Relaxed structures: Fm-3m Pb(100) on Fm-3m RbI(100)

9 cells of Pb(100) on 4 of RbI(100), with [01-1] along [011]; the film is strained by −1.7% and −1.7% in the plane and +3.3% along its normal. The learned potential PET-MAD placed the film on the substrate, for up to three pairs of terminations. DFT then relaxed up to 6 Å on each side of the interface, with the rest of the substrate held and the rest of the film rigid, and the same atoms of each slab alone.

The interface (I20Pb45Rb20), relaxed in r2SCAN+rVV10:
85
Lattice="10.3452 0 0 0 10.3452 0 0 0 43.2" pbc="T T F"
Rb 0.001 0.005 7.435
Rb 5.174 0.005 7.435
I 2.586 2.59 7.411
I 7.758 2.59 7.411
Rb 0.001 5.177 7.435
Rb 5.174 5.177 7.435
I 2.586 7.763 7.411
I 7.758 7.763 7.411
I 5.168 0.002 11.081
I 10.34 0.002 11.081
Rb 2.597 2.596 11.073
Rb 7.77 2.596 11.073
I 5.168 5.175 11.081
I 10.34 5.175 11.081
Rb 2.597 7.769 11.073
Rb 7.77 7.769 11.073
Rb 0 0 14.738
Rb 5.173 0 14.738
I 2.586 2.586 14.738
I 7.759 2.586 14.738
Rb 0 5.173 14.738
Rb 5.173 5.173 14.738
I 2.586 7.759 14.738
I 7.759 7.759 14.738
Rb 2.589 2.571 18.376
Rb 7.753 2.571 18.381
I 5.17 5.155 18.41
I 10.344 5.154 18.388
Rb 2.587 7.739 18.387
Rb 7.753 7.737 18.389
I 5.171 10.327 18.391
I 10.343 10.328 18.371
I 2.576 2.563 22.011
I 7.757 2.567 22.019
Rb 10.342 5.155 22.02
I 2.58 7.744 22.029
I 7.754 7.741 22.035
Rb 5.168 10.328 22.026
Rb 10.338 10.326 21.976
Rb 5.165 5.151 22.071
Pb 3.397 3.271 25.629
Pb 6.828 3.27 25.634
Pb 3.395 6.703 25.642
Pb 6.831 6.704 25.648
Pb 10.286 3.26 25.693
Pb 10.286 6.712 25.711
Pb 3.386 10.162 25.698
Pb 6.839 10.161 25.705
Pb 10.285 10.158 25.77
Pb 5.111 1.55 28.034
Pb 1.675 4.984 28.034
Pb 5.111 4.985 28.031
Pb 8.55 4.984 28.035
Pb 5.111 8.425 28.035
Pb 1.677 1.552 28.05
Pb 8.549 1.552 28.052
Pb 1.677 8.424 28.055
Pb 8.548 8.424 28.057
Pb 3.39 3.264 30.721
Pb 6.839 3.264 30.721
Pb 10.287 3.264 30.721
Pb 3.39 6.712 30.721
Pb 6.839 6.712 30.721
Pb 10.287 6.712 30.721
Pb 3.39 10.161 30.721
Pb 6.839 10.161 30.721
Pb 10.287 10.161 30.721
Pb 1.655 1.533 33.386
Pb 5.104 1.533 33.386
Pb 8.552 1.533 33.386
Pb 1.655 4.982 33.386
Pb 5.104 4.982 33.386
Pb 8.552 4.982 33.386
Pb 1.655 8.43 33.386
Pb 5.104 8.43 33.386
Pb 8.552 8.43 33.386
Pb 3.385 3.259 35.826
Pb 6.833 3.259 35.826
Pb 10.281 3.259 35.826
Pb 3.385 6.707 35.826
Pb 6.833 6.707 35.826
Pb 10.281 6.707 35.826
Pb 3.385 10.155 35.826
Pb 6.833 10.155 35.826
Pb 10.281 10.155 35.826

The strained slab of Fm-3m Pb(100) alone (Pb45), relaxed in r2SCAN+rVV10:
45
Lattice="10.3452 0 0 0 10.3452 0 0 0 24" pbc="T T F"
Pb 3.401 3.267 6.953
Pb 6.849 3.267 6.953
Pb 10.297 3.267 6.953
Pb 3.401 6.715 6.953
Pb 6.849 6.715 6.953
Pb 10.297 6.715 6.953
Pb 3.401 10.164 6.953
Pb 6.849 10.164 6.953
Pb 10.297 10.164 6.953
Pb 1.675 1.542 9.303
Pb 5.124 1.542 9.303
Pb 8.572 1.542 9.303
Pb 1.675 4.991 9.303
Pb 5.124 4.991 9.303
Pb 8.572 4.991 9.303
Pb 1.675 8.439 9.303
Pb 5.124 8.439 9.303
Pb 8.572 8.439 9.303
Pb 3.403 3.269 11.985
Pb 6.851 3.269 11.985
Pb 10.3 3.269 11.985
Pb 3.403 6.717 11.985
Pb 6.851 6.717 11.985
Pb 10.3 6.717 11.985
Pb 3.403 10.166 11.985
Pb 6.851 10.166 11.985
Pb 10.3 10.166 11.985
Pb 1.668 1.538 14.65
Pb 5.117 1.538 14.65
Pb 8.565 1.538 14.65
Pb 1.668 4.987 14.65
Pb 5.117 4.987 14.65
Pb 8.565 4.987 14.65
Pb 1.668 8.435 14.65
Pb 5.117 8.435 14.65
Pb 8.565 8.435 14.65
Pb 3.397 3.263 17.09
Pb 6.846 3.263 17.09
Pb 10.294 3.263 17.09
Pb 3.397 6.712 17.09
Pb 6.846 6.712 17.09
Pb 10.294 6.712 17.09
Pb 3.397 10.16 17.09
Pb 6.846 10.16 17.09
Pb 10.294 10.16 17.09
